Relaxed structures from a DFT study of HfCpNCl2 adsorbed on Hf/N-terminated HfN(100)

They can include metastable forms and reference structures, such as a clean host or a free molecule. Learned potentials proposed many of the starting structures, and made any amorphous part.

A slab (C5Cl2H5Hf41N41), relaxed in rev-vdW-DF2 with the first 40 atoms held:
94
Lattice="10.1277 0 0 0 10.1277 0 0 0 25" pbc="T T F"
N 0.01 0 6
Hf 5.074 0 6
N 3.048 1.013 6
Hf 8.112 1.013 6
Hf 1.023 2.026 6
N 6.087 2.026 6
Hf 4.061 3.038 6
N 9.125 3.038 6
N 2.035 4.051 6
Hf 7.099 4.051 6
Hf 0.01 5.064 6
N 5.074 5.064 6
Hf 3.048 6.077 6
N 8.112 6.077 6
N 1.023 7.089 6
Hf 6.087 7.089 6
N 4.061 8.102 6
Hf 9.125 8.102 6
Hf 2.035 9.115 6
N 7.099 9.115 6
Hf 0.01 0 8.265
N 5.074 0 8.265
Hf 3.048 1.013 8.265
N 8.112 1.013 8.265
N 1.023 2.026 8.265
Hf 6.087 2.026 8.265
N 4.061 3.038 8.265
Hf 9.125 3.038 8.265
Hf 2.035 4.051 8.265
N 7.099 4.051 8.265
N 0.01 5.064 8.265
Hf 5.074 5.064 8.265
N 3.048 6.077 8.265
Hf 8.112 6.077 8.265
Hf 1.023 7.089 8.265
N 6.087 7.089 8.265
Hf 4.061 8.102 8.265
N 9.125 8.102 8.265
N 2.035 9.115 8.265
Hf 7.099 9.115 8.265
Hf 5.081 0.011 10.53
Hf 8.103 1.024 10.527
Hf 1.03 2.024 10.527
Hf 4.091 3.058 10.525
Hf 7.069 4.067 10.536
Hf 10.122 5.07 10.524
Hf 3.076 6.061 10.513
Hf 6.084 7.055 10.527
Hf 9.116 8.093 10.528
Hf 2.036 9.113 10.524
N 0.003 -0.001 10.551
N 3.057 1.021 10.563
N 6.091 2.031 10.571
N 9.117 3.043 10.562
N 2.038 4.053 10.563
N 5.072 5.064 10.583
N 8.107 6.074 10.571
N 1.032 7.084 10.562
N 4.067 8.1 10.563
N 7.097 9.106 10.568
Hf 0.017 0 12.706
Hf 3.044 1.008 12.71
Hf 9.14 3.029 12.705
Hf 2.025 4.043 12.705
Hf 1.02 7.096 12.703
Hf 4.056 8.115 12.706
Hf 7.106 9.118 12.709
N 8.127 1.009 12.818
Hf 6.1 2.013 12.791
N 4.051 3.034 12.794
N 7.106 4.046 12.8
N 0.023 5.06 12.814
N 3.03 6.088 12.772
Hf 8.129 6.075 12.79
N 6.088 7.1 12.793
N 9.124 8.106 12.843
N 5.076 10.122 12.842
N 1.032 2.024 12.858
N 2.037 9.11 12.857
Hf 5.038 5.081 13.101
N 4.961 5.119 15.078
Cl 6.41 2.041 15.489
Cl 8.302 5.79 15.487
Hf 6.311 4.444 16.183
H 4.525 6.28 17.887
H 3.958 3.651 18.034
C 5.23 5.491 18.129
C 4.933 4.102 18.199
C 6.618 5.649 18.383
H 7.163 6.59 18.38
C 6.136 3.412 18.527
H 6.24 2.336 18.638
C 7.172 4.365 18.645
H 8.219 4.154 18.852

A slab (C5Cl2H5Hf41N41), relaxed in rev-vdW-DF2 with the first 40 atoms held:
94
Lattice="10.1277 0 0 0 10.1277 0 0 0 25" pbc="T T F"
N 0.01 0 6
Hf 5.074 0 6
N 3.048 1.013 6
Hf 8.112 1.013 6
Hf 1.023 2.026 6
N 6.087 2.026 6
Hf 4.061 3.038 6
N 9.125 3.038 6
N 2.035 4.051 6
Hf 7.099 4.051 6
Hf 0.01 5.064 6
N 5.074 5.064 6
Hf 3.048 6.077 6
N 8.112 6.077 6
N 1.023 7.089 6
Hf 6.087 7.089 6
N 4.061 8.102 6
Hf 9.125 8.102 6
Hf 2.035 9.115 6
N 7.099 9.115 6
Hf 0.01 0 8.265
N 5.074 0 8.265
Hf 3.048 1.013 8.265
N 8.112 1.013 8.265
N 1.023 2.026 8.265
Hf 6.087 2.026 8.265
N 4.061 3.038 8.265
Hf 9.125 3.038 8.265
Hf 2.035 4.051 8.265
N 7.099 4.051 8.265
N 0.01 5.064 8.265
Hf 5.074 5.064 8.265
N 3.048 6.077 8.265
Hf 8.112 6.077 8.265
Hf 1.023 7.089 8.265
N 6.087 7.089 8.265
Hf 4.061 8.102 8.265
N 9.125 8.102 8.265
N 2.035 9.115 8.265
Hf 7.099 9.115 8.265
Hf 8.13 1.032 10.504
Hf 1.002 2.064 10.528
Hf 4.05 3.049 10.525
Hf 7.147 4.051 10.517
Hf 3.017 6.063 10.532
Hf 6.104 7.07 10.517
Hf 9.135 8.065 10.51
Hf 2.027 9.099 10.506
Hf 5.076 10.125 10.508
N 3.039 1.011 10.556
N 6.089 2.029 10.564
N 9.13 3.04 10.582
N 2.028 4.053 10.571
Hf 0.008 5.057 10.636
N 5.084 5.06 10.565
N 8.112 6.072 10.572
N 1.02 7.082 10.578
N 4.063 8.092 10.552
N 7.111 9.114 10.566
N 0.012 10.125 10.566
Hf 3.059 0.986 12.688
Hf 6.065 2.009 12.698
Hf 5.085 5.069 12.696
Hf 4.074 8.103 12.694
Hf 7.09 9.113 12.695
Hf 0.02 10.107 12.7
N 8.097 0.972 12.787
N 1.045 1.986 12.783
N 4.088 3.026 12.823
Hf 2.098 4.026 12.801
N 7.069 4.042 12.754
N 3.068 6.082 12.831
Hf 8.088 6.101 12.844
N 6.071 7.091 12.805
Hf 1.056 7.158 12.835
N 9.105 8.113 12.757
N 2.056 9.142 12.778
N 5.082 10.118 12.849
N 0.034 5.082 12.973
Hf 9.078 2.961 13.057
H 3.09 3.407 14.898
N 9.112 3.231 14.979
Hf 0.045 4.798 15.232
Cl 0.895 7.611 15.312
Cl 7.988 6.175 15.431
C 2.342 3.827 15.587
H 3.086 5.926 15.897
H 1.125 2.018 16.146
C 2.473 5.099 16.241
C 1.439 3.034 16.368
C 1.596 5.115 17.334
C 0.961 3.836 17.421
H 1.418 5.962 17.993
H 0.223 3.534 18.16

A slab (C5Cl2H5Hf41N41), relaxed in rev-vdW-DF2 with the first 40 atoms held:
94
Lattice="10.1277 0 0 0 10.1277 0 0 0 25" pbc="T T F"
N 0.01 0 6
Hf 5.074 0 6
N 3.048 1.013 6
Hf 8.112 1.013 6
Hf 1.023 2.026 6
N 6.087 2.026 6
Hf 4.061 3.038 6
N 9.125 3.038 6
N 2.035 4.051 6
Hf 7.099 4.051 6
Hf 0.01 5.064 6
N 5.074 5.064 6
Hf 3.048 6.077 6
N 8.112 6.077 6
N 1.023 7.089 6
Hf 6.087 7.089 6
N 4.061 8.102 6
Hf 9.125 8.102 6
Hf 2.035 9.115 6
N 7.099 9.115 6
Hf 0.01 0 8.265
N 5.074 0 8.265
Hf 3.048 1.013 8.265
N 8.112 1.013 8.265
N 1.023 2.026 8.265
Hf 6.087 2.026 8.265
N 4.061 3.038 8.265
Hf 9.125 3.038 8.265
Hf 2.035 4.051 8.265
N 7.099 4.051 8.265
N 0.01 5.064 8.265
Hf 5.074 5.064 8.265
N 3.048 6.077 8.265
Hf 8.112 6.077 8.265
Hf 1.023 7.089 8.265
N 6.087 7.089 8.265
Hf 4.061 8.102 8.265
N 9.125 8.102 8.265
N 2.035 9.115 8.265
Hf 7.099 9.115 8.265
Hf 5.043 0.016 10.536
Hf 8.096 1.019 10.524
Hf 1.05 2.01 10.513
Hf 4.058 3.004 10.526
Hf 7.091 4.042 10.528
Hf 0.011 5.062 10.524
Hf 3.055 6.087 10.531
Hf 6.077 7.1 10.527
Hf 9.132 8.101 10.527
Hf 2.066 9.134 10.526
N 0.012 0.002 10.563
N 3.047 1.013 10.583
N 6.081 2.023 10.571
N 9.134 3.033 10.562
N 2.042 4.049 10.563
N 5.071 5.055 10.568
N 8.105 6.076 10.551
N 1.032 7.098 10.563
N 4.065 8.107 10.571
N 7.091 9.119 10.562
Hf 9.122 3.045 12.703
Hf 2.03 4.064 12.706
Hf 5.081 5.067 12.709
Hf 8.119 6.077 12.706
Hf 1.019 7.085 12.71
Hf 7.115 9.106 12.705
Hf -0.001 10.12 12.705
N 8.125 1.009 12.814
N 1.004 2.037 12.772
Hf 6.104 2.024 12.79
N 4.062 3.049 12.793
N 7.099 4.055 12.843
N 3.051 6.071 12.842
N 6.101 7.085 12.818
Hf 4.074 8.09 12.791
N 2.026 9.111 12.795
N 5.08 10.123 12.8
N 0.011 5.059 12.857
N 9.134 8.101 12.858
Hf 3.012 1.03 13.1
N 2.938 1.074 15.078
Cl 6.272 1.75 15.486
Cl 4.393 8.119 15.49
Hf 4.287 0.394 16.181
H 1.764 0.846 17.88
H 3.632 2.781 18.048
C 2.811 0.699 18.125
C 3.8 1.718 18.205
H 2.975 8.608 18.357
C 3.453 9.584 18.369
C 5.041 1.101 18.534
C 4.827 9.837 18.638
H 5.992 1.614 18.652
H 5.585 9.084 18.841

A slab (C5Cl2H5Hf41N41), relaxed in rev-vdW-DF2 with the first 40 atoms held:
94
Lattice="10.1277 0 0 0 10.1277 0 0 0 25" pbc="T T F"
N 0.01 0 6
Hf 5.074 0 6
N 3.048 1.013 6
Hf 8.112 1.013 6
Hf 1.023 2.026 6
N 6.087 2.026 6
Hf 4.061 3.038 6
N 9.125 3.038 6
N 2.035 4.051 6
Hf 7.099 4.051 6
Hf 0.01 5.064 6
N 5.074 5.064 6
Hf 3.048 6.077 6
N 8.112 6.077 6
N 1.023 7.089 6
Hf 6.087 7.089 6
N 4.061 8.102 6
Hf 9.125 8.102 6
Hf 2.035 9.115 6
N 7.099 9.115 6
Hf 0.01 0 8.265
N 5.074 0 8.265
Hf 3.048 1.013 8.265
N 8.112 1.013 8.265
N 1.023 2.026 8.265
Hf 6.087 2.026 8.265
N 4.061 3.038 8.265
Hf 9.125 3.038 8.265
Hf 2.035 4.051 8.265
N 7.099 4.051 8.265
N 0.01 5.064 8.265
Hf 5.074 5.064 8.265
N 3.048 6.077 8.265
Hf 8.112 6.077 8.265
Hf 1.023 7.089 8.265
N 6.087 7.089 8.265
Hf 4.061 8.102 8.265
N 9.125 8.102 8.265
N 2.035 9.115 8.265
Hf 7.099 9.115 8.265
Hf 5.079 0.014 10.517
Hf 8.117 1.016 10.528
Hf 1.048 2.046 10.538
Hf 4.062 3.043 10.516
Hf 7.072 4.054 10.539
Hf 0.024 5.053 10.533
Hf 3.057 6.043 10.506
Hf 6.077 7.068 10.535
Hf 9.11 8.105 10.526
Hf 2.032 9.128 10.509
N 0.016 0.009 10.551
N 3.054 1.012 10.56
N 6.092 2.025 10.562
N 9.126 3.04 10.577
N 2.043 4.053 10.634
N 5.066 5.057 10.633
N 8.112 6.069 10.575
N 1.024 7.092 10.561
N 4.055 8.103 10.56
N 7.088 9.114 10.551
N 4.11 2.9 12.657
Hf 9.15 3.041 12.724
Hf 8.09 6.078 12.727
N 3.003 6.2 12.672
Hf 1.003 7.106 12.698
Hf 4.06 8.113 12.697
Hf 7.107 9.112 12.701
Hf 0.002 10.125 12.699
Hf 3.037 0.995 12.776
N 8.131 1.015 12.833
N 1.032 2.049 12.823
Hf 6.118 2.009 12.778
N 7.09 4.063 12.824
N 2.028 9.112 12.813
N 5.082 10.11 12.815
Hf 2.125 4.099 12.947
Hf 4.976 5.043 12.947
N 0.026 5.07 12.858
N 6.06 7.077 12.86
N 9.116 8.1 12.86
N 3.573 4.505 14.596
Cl 2.837 1.061 15.464
Cl 6.224 2.194 15.467
Hf 3.995 3.229 15.946
H 3.084 5.818 17.293
C 3.426 4.861 17.674
H 1.534 3.671 17.836
H 5.646 5.135 17.805
C 2.615 3.724 17.944
C 4.776 4.492 17.928
C 3.46 2.681 18.433
C 4.786 3.153 18.423
H 3.137 1.681 18.711
H 5.672 2.583 18.692

A slab (C5Cl2H5Hf41N41), relaxed in rev-vdW-DF2 with the first 40 atoms held:
94
Lattice="10.1277 0 0 0 10.1277 0 0 0 25" pbc="T T F"
N 0.01 0 6
Hf 5.074 0 6
N 3.048 1.013 6
Hf 8.112 1.013 6
Hf 1.023 2.026 6
N 6.087 2.026 6
Hf 4.061 3.038 6
N 9.125 3.038 6
N 2.035 4.051 6
Hf 7.099 4.051 6
Hf 0.01 5.064 6
N 5.074 5.064 6
Hf 3.048 6.077 6
N 8.112 6.077 6
N 1.023 7.089 6
Hf 6.087 7.089 6
N 4.061 8.102 6
Hf 9.125 8.102 6
Hf 2.035 9.115 6
N 7.099 9.115 6
Hf 0.01 0 8.265
N 5.074 0 8.265
Hf 3.048 1.013 8.265
N 8.112 1.013 8.265
N 1.023 2.026 8.265
Hf 6.087 2.026 8.265
N 4.061 3.038 8.265
Hf 9.125 3.038 8.265
Hf 2.035 4.051 8.265
N 7.099 4.051 8.265
N 0.01 5.064 8.265
Hf 5.074 5.064 8.265
N 3.048 6.077 8.265
Hf 8.112 6.077 8.265
Hf 1.023 7.089 8.265
N 6.087 7.089 8.265
Hf 4.061 8.102 8.265
N 9.125 8.102 8.265
N 2.035 9.115 8.265
Hf 7.099 9.115 8.265
Hf 5.083 0.022 10.536
Hf 8.104 1.046 10.506
Hf 1.009 2.036 10.533
Hf 4.088 3.035 10.539
Hf 7.099 4.047 10.516
Hf 10.112 5.043 10.538
Hf 3.043 6.074 10.528
Hf 6.082 7.075 10.517
Hf 9.129 8.09 10.509
Hf 2.051 9.113 10.526
N 3.049 1.021 10.575
N 6.094 2.032 10.634
N 9.117 3.036 10.633
N 2.034 4.05 10.577
N 5.069 5.065 10.562
N 8.107 6.078 10.559
N 1.017 7.081 10.552
N 4.073 8.103 10.551
N 7.106 9.115 10.56
N 0.009 10.126 10.561
N 8.158 0.89 12.672
Hf 3.071 1.011 12.727
Hf 2.011 4.048 12.724
N 7.05 4.189 12.656
Hf 1.031 7.093 12.699
Hf 4.054 8.105 12.702
Hf 7.1 9.104 12.697
Hf 0.03 10.111 12.699
N 4.071 3.027 12.825
N 0.001 5.041 12.823
Hf 5.043 5.08 12.778
N 3.03 6.075 12.834
Hf 8.123 6.095 12.775
N 6.079 7.107 12.815
N 9.132 8.105 12.813
N 5.1 0.013 12.86
N 1.007 2.02 12.859
Hf 6.184 2.047 12.946
Hf 9.036 2.991 12.948
N 2.045 9.117 12.86
N 7.591 2.588 14.597
Cl 4.939 4.894 15.468
Cl 8.326 6.033 15.462
Hf 7.171 3.865 15.947
H 7.991 1.25 17.303
C 7.694 2.224 17.681
H 5.466 2.045 17.847
H 9.636 3.334 17.804
C 8.555 3.328 17.929
C 6.364 2.651 17.952
C 6.418 3.993 18.436
C 7.762 4.409 18.422
H 5.561 4.603 18.712
H 8.131 5.397 18.686
